Relaxed structures from a DFT study of the ligand transfer O* + SO2Cl2 → O-SO2Cl* + Cl*, which hands Cl to a top In atom (originally bonded to 5 O) on bare bixbyite In2O3(111)

They can include metastable forms and reference structures, such as a clean host or a free molecule. Learned potentials proposed many of the starting structures, and made any amorphous part.

A slab (Cl2In48O74S), relaxed in r2SCAN+rVV10 with the first 40 atoms held:
125
Lattice="14.3236 0 0 -7.1618 12.4046 0 0 0 25" pbc="T T F"
O -0.072 6.263 6
O 1.769 9.211 6
O -1.705 9.331 6
O 3.417 6.011 6.369
O -3.668 6.436 6.37
O 0.243 12.359 6.369
O 10.505 0.03 6.508
O 8.788 2.981 6.468
O 1.933 3.287 6.508
O 5.347 3.3 6.468
O 7.343 6.12 6.468
O 9.039 9.083 6.508
In -0.003 8.268 6.784
In 6.966 1.944 6.857
In 9.152 5.06 6.857
In 5.36 5.396 6.857
In -1.804 5.543 6.966
In 3.259 8.071 6.965
In -1.463 11.191 6.966
In 10.611 2.016 7.104
In 3.6 2.203 7.105
In 1.517 5.307 7.093
In 7.267 8.181 7.105
In -3.327 8.433 7.094
In 1.802 11.065 7.093
In 0.326 2.225 7.333
In -5.4 11.005 7.333
In 5.066 11.575 7.333
O 1.904 0.682 7.372
O 12.775 1.308 7.37
O 6.798 10.41 7.373
O 5.116 0.781 7.595
O 11.085 4.04 7.595
O 5.277 7.579 7.595
O -0.346 4.232 7.854
O 3.665 9.989 7.854
O -3.326 10.585 7.854
O 1.596 7.308 8.069
O -1.633 7.364 8.07
O 0.03 10.133 8.069
O 7.215 2.2 8.955
O 5.45 5.05 8.956
O 8.801 5.148 8.954
O 10.516 1.815 9.234
O 3.468 2.382 9.235
O 7.49 8.203 9.237
O 1.937 4.864 9.362
O -3.914 8.294 9.367
O 1.976 11.644 9.372
O 0.31 1.983 9.469
O -5.595 11.134 9.469
O 5.279 11.681 9.468
In 2.043 0.82 9.822
In 5.349 1.293 9.75
In 12.578 1.363 9.825
In 10.528 3.991 9.761
In 5.603 7.125 9.755
In 6.848 10.219 9.82
In 0.002 4.133 9.969
In 7.157 4.133 9.971
In -3.571 10.33 9.973
In 3.575 10.336 9.975
In 1.738 6.908 10.115
In -2.053 7.438 10.131
In 0.301 10.457 10.12
In 8.714 1.145 10.19
In 3.792 4.281 10.19
In 8.975 6.965 10.187
O -0.303 6.267 10.461
O 1.876 8.995 10.482
O -1.572 9.55 10.489
O -1.931 3.399 10.575
O 5.184 9.035 10.583
O -3.255 12.38 10.573
O 6.828 0.073 10.711
O 10.834 5.87 10.73
O 3.802 6.457 10.713
O 5.509 3.115 10.987
O 8.859 3.211 10.984
O 7.09 6.065 10.984
O 1.623 0.881 11.885
O 12.711 0.964 11.877
O 7.123 10.57 11.876
O 0.347 4.028 12.087
O -3.846 10.1 12.097
O 3.489 10.685 12.097
O 9.187 7.484 12.324
O 9.037 0.692 12.354
O 3.235 4.226 12.352
O -1.918 7.57 12.463
In -0.335 6.041 12.596
O 1.54 6.958 12.573
In 2.082 9.097 12.618
In -1.753 9.65 12.647
O 0.359 10.267 12.578
In 7.05 0.089 12.839
In -1.53 2.973 12.847
In 3.703 6.254 12.841
In -3.818 12.251 12.812
In 10.717 6.09 12.89
In 8.606 9.462 12.912
In 5.342 9.612 12.853
In 11.048 0.202 12.983
In 1.796 2.724 12.977
In 14.294 0.018 13.147
In 8.953 2.88 13.087
In 5.165 3.212 13.088
In 7.351 6.323 13.082
O -1.927 4.983 13.436
O 3.806 8.239 13.445
O -1.886 11.598 13.426
O 6.97 2.15 13.481
O 8.96 4.969 13.472
O 5.525 5.293 13.484
O 3.658 1.831 13.574
O 10.897 2.261 13.579
O 6.907 8.323 13.558
O 0.062 2.006 13.945
O -5.467 11.345 13.961
O 5.384 11.466 13.95
O -3.537 7.143 15.194
O -1.64 8.744 15.165
Cl -4.219 9.9 15.385
S -2.912 8.337 15.7
Cl -2.692 8.101 17.706

A slab (Cl2In48O74S), relaxed in r2SCAN+rVV10 with the first 40 atoms held:
125
Lattice="14.3236 0 0 -7.1618 12.4046 0 0 0 25" pbc="T T F"
O -0.072 6.263 6
O 1.769 9.211 6
O -1.705 9.331 6
O 3.417 6.011 6.369
O -3.668 6.436 6.37
O 0.243 12.359 6.369
O 10.505 0.03 6.508
O 8.788 2.981 6.468
O 1.933 3.287 6.508
O 5.347 3.3 6.468
O 7.343 6.12 6.468
O 9.039 9.083 6.508
In -0.003 8.268 6.784
In 6.966 1.944 6.857
In 9.152 5.06 6.857
In 5.36 5.396 6.857
In -1.804 5.543 6.966
In 3.259 8.071 6.965
In -1.463 11.191 6.966
In 10.611 2.016 7.104
In 3.6 2.203 7.105
In 1.517 5.307 7.093
In 7.267 8.181 7.105
In -3.327 8.433 7.094
In 1.802 11.065 7.093
In 0.326 2.225 7.333
In -5.4 11.005 7.333
In 5.066 11.575 7.333
O 1.904 0.682 7.372
O 12.775 1.308 7.37
O 6.798 10.41 7.373
O 5.116 0.781 7.595
O 11.085 4.04 7.595
O 5.277 7.579 7.595
O -0.346 4.232 7.854
O 3.665 9.989 7.854
O -3.326 10.585 7.854
O 1.596 7.308 8.069
O -1.633 7.364 8.07
O 0.03 10.133 8.069
O 7.217 2.203 8.955
O 5.451 5.052 8.958
O 8.798 5.148 8.953
O 10.517 1.812 9.233
O 3.469 2.384 9.235
O 7.488 8.204 9.235
O 1.935 4.863 9.365
O -3.914 8.297 9.37
O 1.977 11.642 9.371
O 0.309 1.986 9.469
O -5.594 11.135 9.47
O 5.281 11.68 9.469
In 2.042 0.822 9.821
In 5.35 1.293 9.75
In 12.58 1.361 9.828
In 10.525 3.983 9.75
In 5.601 7.126 9.755
In 6.85 10.219 9.826
In -0.001 4.134 9.971
In 7.157 4.134 9.972
In -3.571 10.331 9.979
In 3.576 10.335 9.975
In 1.739 6.907 10.115
In -2.046 7.446 10.127
In 0.301 10.455 10.125
In 8.715 1.144 10.188
In 3.791 4.281 10.191
In 8.972 6.972 10.18
O -0.303 6.269 10.465
O 1.88 8.992 10.481
O -1.573 9.548 10.497
O -1.935 3.399 10.578
O 5.185 9.033 10.584
O -3.256 12.38 10.571
O 6.831 0.076 10.705
O 10.836 5.87 10.697
O 3.802 6.456 10.714
O 5.509 3.116 10.988
O 8.863 3.216 10.986
O 7.098 6.07 10.985
O 1.624 0.89 11.881
O 12.715 0.962 11.878
O 7.131 10.555 11.881
O 0.34 4.032 12.093
O -3.84 10.098 12.111
O 3.492 10.684 12.097
O 9.043 0.694 12.35
O 9.2 7.484 12.339
O 3.233 4.227 12.354
O -1.928 7.556 12.468
In -0.335 6.044 12.604
O 1.54 6.96 12.578
In 2.084 9.099 12.618
O 0.361 10.27 12.56
In -1.756 9.644 12.663
In 7.057 0.093 12.835
In 10.723 6.062 12.825
In 3.703 6.253 12.843
In -3.823 12.253 12.811
In -1.528 2.967 12.853
In 5.35 9.609 12.855
In 11.052 0.198 12.984
In 1.796 2.726 12.98
In 8.618 9.47 12.95
In 8.958 2.877 13.087
In 5.165 3.21 13.089
In 7.353 6.323 13.084
In 14.302 0.011 13.152
O -1.936 4.983 13.446
O 3.811 8.239 13.441
O -1.879 11.617 13.408
O 6.976 2.158 13.476
O 8.975 4.973 13.476
O 5.529 5.292 13.479
O 3.656 1.833 13.577
O 10.9 2.259 13.581
O 6.918 8.32 13.573
O 0.064 2.004 13.947
O 5.386 11.463 13.949
O -5.473 11.343 13.961
O -1.508 9.01 15.03
Cl -3.845 10.455 15.596
S -2.025 9.746 16.164
O -1.241 10.76 16.774
Cl -2.463 8.33 17.562

A slab (Cl2In48O74S), relaxed in r2SCAN+rVV10 with the first 40 atoms held:
125
Lattice="14.3236 0 0 -7.1618 12.4046 0 0 0 25" pbc="T T F"
O -0.072 6.263 6
O 1.769 9.211 6
O -1.705 9.331 6
O 3.417 6.011 6.369
O -3.668 6.436 6.37
O 0.243 12.359 6.369
O 10.505 0.03 6.508
O 8.788 2.981 6.468
O 1.933 3.287 6.508
O 5.347 3.3 6.468
O 7.343 6.12 6.468
O 9.039 9.083 6.508
In -0.003 8.268 6.784
In 6.966 1.944 6.857
In 9.152 5.06 6.857
In 5.36 5.396 6.857
In -1.804 5.543 6.966
In 3.259 8.071 6.965
In -1.463 11.191 6.966
In 10.611 2.016 7.104
In 3.6 2.203 7.105
In 1.517 5.307 7.093
In 7.267 8.181 7.105
In -3.327 8.433 7.094
In 1.802 11.065 7.093
In 0.326 2.225 7.333
In -5.4 11.005 7.333
In 5.066 11.575 7.333
O 1.904 0.682 7.372
O 12.775 1.308 7.37
O 6.798 10.41 7.373
O 5.116 0.781 7.595
O 11.085 4.04 7.595
O 5.277 7.579 7.595
O -0.346 4.232 7.854
O 3.665 9.989 7.854
O -3.326 10.585 7.854
O 1.596 7.308 8.069
O -1.633 7.364 8.07
O 0.03 10.133 8.069
O 7.218 2.196 8.959
O 5.449 5.047 8.957
O 8.805 5.148 8.958
O 10.518 1.813 9.234
O 3.472 2.386 9.233
O 7.487 8.2 9.233
O 1.929 4.865 9.371
O -3.914 8.296 9.363
O 1.978 11.642 9.373
O 0.307 1.988 9.466
O -5.597 11.14 9.468
O 5.283 11.677 9.469
In 2.046 0.826 9.82
In 5.35 1.289 9.754
In 12.582 1.358 9.829
In 10.53 3.988 9.757
In 5.6 7.122 9.754
In 6.855 10.214 9.836
In -0.004 4.134 9.975
In 7.157 4.131 9.974
In -3.584 10.333 9.974
In 3.58 10.336 9.976
In 1.735 6.908 10.118
In -2.052 7.442 10.119
In 0.305 10.453 10.119
In 8.719 1.143 10.194
In 3.79 4.28 10.193
In 8.969 6.973 10.184
O -0.314 6.28 10.481
O 1.875 8.994 10.484
O -1.569 9.533 10.486
O -1.934 3.396 10.581
O 5.18 9.027 10.58
O -3.251 12.377 10.576
O 6.83 0.064 10.715
O 10.853 5.88 10.713
O 3.798 6.454 10.714
O 5.51 3.111 10.99
O 8.865 3.215 10.99
O 7.088 6.062 10.984
O 1.63 0.914 11.868
O 12.722 0.955 11.88
O 7.138 10.528 11.886
O 0.339 4.038 12.097
O -3.838 10.094 12.093
O 3.496 10.681 12.099
O 9.185 7.48 12.31
O 9.044 0.688 12.355
O 3.234 4.224 12.353
In -0.337 6.044 12.615
O 1.541 6.959 12.582
O -1.913 7.587 12.576
In 2.09 9.097 12.618
In -1.773 9.668 12.623
O 0.356 10.261 12.589
In 7.055 0.085 12.842
In 10.712 6.086 12.849
In 3.707 6.251 12.843
In -3.839 12.246 12.836
In -1.526 2.963 12.856
In 5.363 9.6 12.852
In 11.063 0.191 12.988
In 1.797 2.727 12.982
In 8.644 9.462 13.003
In 8.962 2.875 13.091
In 5.166 3.207 13.09
In 7.353 6.325 13.083
In -7.162 12.403 13.144
O -1.947 4.984 13.437
O 3.814 8.236 13.445
O 6.977 2.147 13.484
O 8.971 4.972 13.48
O 5.529 5.286 13.483
O -1.883 11.596 13.451
O 3.661 1.832 13.59
O 10.903 2.252 13.586
O 6.914 8.31 13.592
O 0.065 2.003 13.946
O -5.462 11.363 13.939
O 5.397 11.455 13.958
O -4.473 8.633 15.047
S -4.583 9.195 16.371
Cl -3.452 10.851 16.403
Cl 7.892 9.911 16.586
O -4.254 8.396 17.495

A slab (Cl2In48O74S), relaxed in r2SCAN+rVV10 with the first 40 atoms held:
125
Lattice="14.3236 0 0 -7.1618 12.4046 0 0 0 25" pbc="T T F"
O -0.072 6.263 6
O 1.769 9.211 6
O -1.705 9.331 6
O 3.417 6.011 6.369
O -3.668 6.436 6.37
O 0.243 12.359 6.369
O 10.505 0.03 6.508
O 8.788 2.981 6.468
O 1.933 3.287 6.508
O 5.347 3.3 6.468
O 7.343 6.12 6.468
O 9.039 9.083 6.508
In -0.003 8.268 6.784
In 6.966 1.944 6.857
In 9.152 5.06 6.857
In 5.36 5.396 6.857
In -1.804 5.543 6.966
In 3.259 8.071 6.965
In -1.463 11.191 6.966
In 10.611 2.016 7.104
In 3.6 2.203 7.105
In 1.517 5.307 7.093
In 7.267 8.181 7.105
In -3.327 8.433 7.094
In 1.802 11.065 7.093
In 0.326 2.225 7.333
In -5.4 11.005 7.333
In 5.066 11.575 7.333
O 1.904 0.682 7.372
O 12.775 1.308 7.37
O 6.798 10.41 7.373
O 5.116 0.781 7.595
O 11.085 4.04 7.595
O 5.277 7.579 7.595
O -0.346 4.232 7.854
O 3.665 9.989 7.854
O -3.326 10.585 7.854
O 1.596 7.308 8.069
O -1.633 7.364 8.07
O 0.03 10.133 8.069
O 7.226 2.199 8.948
O 5.44 5.051 8.964
O 8.808 5.155 8.95
O 10.518 1.815 9.229
O 3.492 2.377 9.239
O 7.476 8.208 9.24
O 1.933 4.86 9.375
O -3.919 8.289 9.358
O 1.976 11.655 9.356
O 0.313 1.983 9.484
O -5.598 11.176 9.488
O 5.281 11.679 9.465
In 5.359 1.286 9.745
In 12.578 1.359 9.822
In 10.524 3.992 9.75
In 5.564 7.111 9.793
In 6.849 10.218 9.832
In 2.049 0.869 9.893
In 7.167 4.139 9.949
In -0.015 4.152 9.964
In -3.59 10.321 9.952
In 3.577 10.345 9.967
In 1.736 6.909 10.135
In -2.052 7.431 10.119
In 0.306 10.455 10.106
In 8.719 1.147 10.183
In 3.792 4.263 10.216
In 8.96 6.981 10.184
O -0.34 6.27 10.482
O 1.883 9.022 10.452
O -1.575 9.531 10.474
O -1.948 3.396 10.567
O 5.173 9.029 10.588
O -3.255 12.363 10.579
O 6.828 0.062 10.696
O 10.827 5.887 10.716
O 3.789 6.389 10.812
O 5.57 3.095 10.991
O 8.867 3.218 10.979
O 7.106 6.068 10.976
O 12.734 0.962 11.872
O 7.122 10.582 11.878
O 1.818 1.09 12.013
O 0.302 4.061 12.061
O -3.862 10.039 12.072
O 3.489 10.703 12.085
O 9.035 0.696 12.347
O 3.359 3.985 12.357
O 1.504 7.02 12.422
O 9.182 7.494 12.353
O -1.917 7.585 12.593
In 2.089 9.115 12.595
In -1.759 9.653 12.604
O 0.346 10.278 12.584
In -0.322 6.046 12.659
In 7.055 0.08 12.822
In -1.564 2.979 12.827
In 10.703 6.074 12.845
In -3.875 12.128 12.759
In 5.322 9.603 12.866
In 11.061 0.2 12.982
In 3.535 6.18 12.999
In 8.586 9.482 12.977
In 8.963 2.88 13.078
In 5.326 3.368 13.082
In 7.345 6.372 13.073
In -0.011 0.03 13.187
In 1.687 2.939 13.173
O -1.924 11.619 13.344
O -1.965 4.984 13.427
O 3.775 8.234 13.435
O 6.971 2.144 13.467
O 8.941 4.974 13.464
O 5.514 5.407 13.452
O 10.89 2.255 13.57
O 6.901 8.35 13.589
O -5.466 11.356 13.927
O 5.385 11.467 13.948
O -0.006 2.014 13.954
O 3.769 1.754 14.052
Cl 1.911 5.051 14.79
S 3.843 1.624 15.582
O 4.668 0.542 15.993
Cl 4.973 3.367 15.962
O 2.564 1.857 16.157

A slab (Cl2In48O74S), relaxed in r2SCAN+rVV10 with the first 40 atoms held:
125
Lattice="14.3236 0 0 -7.1618 12.4046 0 0 0 25" pbc="T T F"
O -0.072 6.263 6
O 1.769 9.211 6
O -1.705 9.331 6
O 3.417 6.011 6.369
O -3.668 6.436 6.37
O 0.243 12.359 6.369
O 10.505 0.03 6.508
O 8.788 2.981 6.468
O 1.933 3.287 6.508
O 5.347 3.3 6.468
O 7.343 6.12 6.468
O 9.039 9.083 6.508
In -0.003 8.268 6.784
In 6.966 1.944 6.857
In 9.152 5.06 6.857
In 5.36 5.396 6.857
In -1.804 5.543 6.966
In 3.259 8.071 6.965
In -1.463 11.191 6.966
In 10.611 2.016 7.104
In 3.6 2.203 7.105
In 1.517 5.307 7.093
In 7.267 8.181 7.105
In -3.327 8.433 7.094
In 1.802 11.065 7.093
In 0.326 2.225 7.333
In -5.4 11.005 7.333
In 5.066 11.575 7.333
O 1.904 0.682 7.372
O 12.775 1.308 7.37
O 6.798 10.41 7.373
O 5.116 0.781 7.595
O 11.085 4.04 7.595
O 5.277 7.579 7.595
O -0.346 4.232 7.854
O 3.665 9.989 7.854
O -3.326 10.585 7.854
O 1.596 7.308 8.069
O -1.633 7.364 8.07
O 0.03 10.133 8.069
O 7.218 2.202 8.95
O 8.804 5.159 8.947
O 5.432 5.05 8.965
O 10.513 1.817 9.226
O 3.488 2.376 9.248
O 7.477 8.207 9.24
O 1.935 4.858 9.382
O -3.917 8.288 9.357
O 1.974 11.661 9.352
O 0.314 1.982 9.489
O -5.596 11.184 9.494
O 5.284 11.676 9.46
In 5.353 1.287 9.741
In 10.519 3.995 9.747
In 12.573 1.357 9.812
In 5.562 7.107 9.794
In 6.851 10.218 9.831
In 2.045 0.877 9.925
In 7.163 4.145 9.939
In -0.018 4.155 9.966
In -3.588 10.318 9.951
In 3.581 10.349 9.962
In 1.732 6.911 10.133
In -2.048 7.425 10.12
In 0.31 10.457 10.107
In 8.716 1.149 10.182
In 3.78 4.258 10.242
In 8.96 6.983 10.183
O 1.897 9.029 10.43
O -0.344 6.262 10.487
O -1.573 9.527 10.47
O -1.953 3.396 10.56
O 5.177 9.025 10.589
O -3.256 12.361 10.59
O 6.819 0.068 10.697
O 10.823 5.888 10.714
O 3.796 6.371 10.825
O 5.554 3.108 10.989
O 8.861 3.222 10.975
O 7.105 6.067 10.98
O 12.716 0.951 11.853
O 7.125 10.588 11.877
O 1.852 1.119 12.063
O 0.298 4.061 12.057
O -3.852 10.032 12.071
O 3.499 10.7 12.079
O 9.036 0.687 12.335
O 9.185 7.502 12.35
O 1.511 7.043 12.369
O 3.347 3.985 12.451
O -1.904 7.576 12.599
In 2.1 9.119 12.576
In -1.741 9.635 12.602
O 0.361 10.28 12.554
In -0.3 6.041 12.684
In 7.056 0.082 12.819
In -1.597 2.984 12.801
In 10.707 6.081 12.843
In -3.85 12.111 12.758
In 5.326 9.604 12.866
In 11.058 0.195 12.978
In 3.524 6.187 13.007
In 8.591 9.49 12.975
In 8.973 2.889 13.075
In 5.37 3.393 13.067
In 7.352 6.383 13.075
In -0.018 0.036 13.184
In 1.632 2.96 13.234
O -1.971 4.983 13.42
O 3.777 8.236 13.441
O -1.899 11.574 13.372
O 7.006 2.16 13.47
O 8.944 4.984 13.465
O 5.519 5.421 13.476
O 10.879 2.247 13.574
O 6.907 8.359 13.594
O -0.089 2.014 13.937
O -5.459 11.365 13.921
O 5.384 11.465 13.948
O 4.194 1.612 13.984
Cl 1.697 5.258 14.754
S 3.723 1.737 15.407
O 2.352 2.203 15.39
Cl 4.843 3.381 16.015
O 4.078 0.657 16.252

A slab (Cl2In48O74S), relaxed in r2SCAN+rVV10 with the first 40 atoms held:
125
Lattice="14.3236 0 0 -7.1618 12.4046 0 0 0 25" pbc="T T F"
O -0.072 6.263 6
O 1.769 9.211 6
O -1.705 9.331 6
O 3.417 6.011 6.369
O -3.668 6.436 6.37
O 0.243 12.359 6.369
O 10.505 0.03 6.508
O 8.788 2.981 6.468
O 1.933 3.287 6.508
O 5.347 3.3 6.468
O 7.343 6.12 6.468
O 9.039 9.083 6.508
In -0.003 8.268 6.784
In 6.966 1.944 6.857
In 9.152 5.06 6.857
In 5.36 5.396 6.857
In -1.804 5.543 6.966
In 3.259 8.071 6.965
In -1.463 11.191 6.966
In 10.611 2.016 7.104
In 3.6 2.203 7.105
In 1.517 5.307 7.093
In 7.267 8.181 7.105
In -3.327 8.433 7.094
In 1.802 11.065 7.093
In 0.326 2.225 7.333
In -5.4 11.005 7.333
In 5.066 11.575 7.333
O 1.904 0.682 7.372
O 12.775 1.308 7.37
O 6.798 10.41 7.373
O 5.116 0.781 7.595
O 11.085 4.04 7.595
O 5.277 7.579 7.595
O -0.346 4.232 7.854
O 3.665 9.989 7.854
O -3.326 10.585 7.854
O 1.596 7.308 8.069
O -1.633 7.364 8.07
O 0.03 10.133 8.069
O 7.232 2.182 8.975
O 5.471 5.038 8.964
O 8.806 5.134 8.964
O 10.505 1.817 9.242
O 3.513 2.382 9.236
O 7.473 8.2 9.241
O 1.92 4.874 9.317
O -3.917 8.292 9.364
O 1.974 11.664 9.386
O 0.315 1.985 9.465
O -5.596 11.158 9.473
O 5.281 11.679 9.462
In 10.545 3.993 9.743
In 5.372 1.273 9.778
In 12.585 1.357 9.823
In 5.574 7.131 9.783
In 6.856 10.223 9.834
In 2.053 0.85 9.871
In 0.008 4.13 9.972
In 7.172 4.127 9.993
In -3.592 10.335 9.968
In 3.58 10.355 9.973
In 3.789 4.303 10.114
In 1.733 6.907 10.123
In -2.047 7.427 10.112
In 0.307 10.428 10.097
In 8.715 1.152 10.232
In 8.964 6.98 10.189
O -0.333 6.255 10.482
O 1.89 9.017 10.451
O -1.572 9.522 10.482
O -1.934 3.388 10.569
O 5.173 9.052 10.597
O -3.239 12.374 10.581
O 10.836 5.885 10.708
O 3.791 6.456 10.737
O 6.869 0.035 10.773
O 8.897 3.217 11.033
O 7.103 6.067 10.985
O 5.621 3.047 11.054
O 12.738 0.929 11.862
O 1.661 0.96 11.924
O 7.136 10.53 11.882
O 0.337 4.015 12.084
O 3.196 4.157 12.132
O -3.859 10.083 12.079
O 3.432 10.736 12.098
O 9.191 7.494 12.346
O 1.507 6.992 12.439
O 8.968 0.822 12.516
In -0.312 6.005 12.642
O -1.911 7.563 12.591
In 2.122 9.066 12.589
In -1.824 9.626 12.611
O 0.344 10.133 12.614
In -1.45 2.945 12.834
In 10.739 6.118 12.837
In 5.356 9.578 12.859
In 0.006 12.204 12.882
In -3.837 12.266 12.851
In 11.1 0.176 13.016
In 4.954 3.321 13.026
In 3.534 6.172 12.952
In 8.618 9.48 12.994
In 1.792 2.807 13.147
In 9.247 2.985 13.104
In 7.317 6.328 13.079
In -7.138 12.398 13.157
O -1.961 4.958 13.407
O 5.487 5.296 13.448
O 3.814 8.213 13.41
O -1.885 11.57 13.391
O 8.987 5.006 13.479
O 3.681 1.838 13.647
O 11.049 2.209 13.626
O 6.919 8.307 13.597
O 6.863 2.323 13.815
O -5.439 11.338 13.949
O 5.414 11.421 13.943
O 0.054 1.965 13.977
Cl 2.186 4.93 14.836
O 7.372 0.399 15.174
S 7.327 1.851 15.171
O 8.544 2.538 15.513
Cl 5.893 2.409 16.443

A slab (Cl2In48O74S), relaxed in r2SCAN+rVV10 with the first 40 atoms held:
125
Lattice="14.3236 0 0 -7.1618 12.4046 0 0 0 25" pbc="T T F"
O -0.072 6.263 6
O 1.769 9.211 6
O -1.705 9.331 6
O 3.417 6.011 6.369
O -3.668 6.436 6.37
O 0.243 12.359 6.369
O 10.505 0.03 6.508
O 8.788 2.981 6.468
O 1.933 3.287 6.508
O 5.347 3.3 6.468
O 7.343 6.12 6.468
O 9.039 9.083 6.508
In -0.003 8.268 6.784
In 6.966 1.944 6.857
In 9.152 5.06 6.857
In 5.36 5.396 6.857
In -1.804 5.543 6.966
In 3.259 8.071 6.965
In -1.463 11.191 6.966
In 10.611 2.016 7.104
In 3.6 2.203 7.105
In 1.517 5.307 7.093
In 7.267 8.181 7.105
In -3.327 8.433 7.094
In 1.802 11.065 7.093
In 0.326 2.225 7.333
In -5.4 11.005 7.333
In 5.066 11.575 7.333
O 1.904 0.682 7.372
O 12.775 1.308 7.37
O 6.798 10.41 7.373
O 5.116 0.781 7.595
O 11.085 4.04 7.595
O 5.277 7.579 7.595
O -0.346 4.232 7.854
O 3.665 9.989 7.854
O -3.326 10.585 7.854
O 1.596 7.308 8.069
O -1.633 7.364 8.07
O 0.03 10.133 8.069
O 7.221 2.205 8.952
O 5.469 5.065 8.983
O 8.798 5.158 8.968
O 10.522 1.815 9.229
O 3.486 2.392 9.239
O 7.474 8.168 9.253
O 1.977 11.66 9.349
O 1.94 4.873 9.362
O -3.908 8.301 9.372
O 0.307 1.98 9.462
O -5.596 11.146 9.473
O 5.286 11.676 9.462
In 5.352 1.279 9.736
In 12.584 1.356 9.827
In 10.539 3.984 9.753
In 5.571 7.112 9.809
In 6.854 10.211 9.824
In 2.04 0.845 9.875
In 0.006 4.126 9.972
In 7.171 4.131 9.988
In -3.581 10.343 9.973
In 3.58 10.351 9.958
In 1.711 6.924 10.113
In -2.03 7.438 10.121
In 0.304 10.462 10.106
In 8.719 1.145 10.179
In 3.799 4.289 10.2
In 8.983 6.976 10.18
O 1.886 9.033 10.435
O -0.34 6.238 10.487
O -1.569 9.533 10.486
O -1.935 3.391 10.586
O 5.176 9.032 10.575
O -3.252 12.385 10.587
O 6.834 0.067 10.703
O 10.85 5.884 10.696
O 3.773 6.429 10.796
O 5.554 3.081 10.997
O 8.876 3.206 10.98
O 7.086 6.041 11.088
O 12.72 0.941 11.87
O 1.64 0.958 11.925
O 7.125 10.538 11.87
O 0.387 4.005 12.062
O -3.838 10.101 12.096
O 3.502 10.695 12.079
O 9.049 0.682 12.348
O 3.405 4.15 12.346
O 9.285 7.526 12.345
O 1.442 7.084 12.391
O -1.879 7.574 12.594
In 2.097 9.149 12.576
In -1.768 9.661 12.62
O 0.354 10.278 12.569
In -0.287 5.983 12.67
In 7.076 0.051 12.831
In -1.513 2.938 12.846
In 10.806 6.069 12.821
In 5.34 9.573 12.838
In -3.868 12.23 12.867
In 11.074 0.183 12.996
In 3.322 6.198 12.952
In 8.623 9.513 12.976
In 8.989 2.851 13.072
In 5.11 2.96 13.053
In 7.588 6.41 13.112
In 14.316 0.002 13.161
In 1.778 2.796 13.158
O -1.911 4.942 13.442
O 9.064 4.951 13.416
O 3.776 8.191 13.388
O -1.884 11.602 13.421
O 6.985 2.135 13.467
O 10.911 2.234 13.588
O 6.93 8.313 13.553
O 3.593 1.764 13.711
O 5.471 5.348 13.832
O 5.391 11.422 13.937
O 0.015 1.977 13.974
O -5.478 11.339 13.963
Cl 1.788 5.087 14.759
S 5.697 5.596 15.33
O 7.099 5.893 15.503
O 4.704 6.427 15.907
Cl 5.402 3.702 16.072
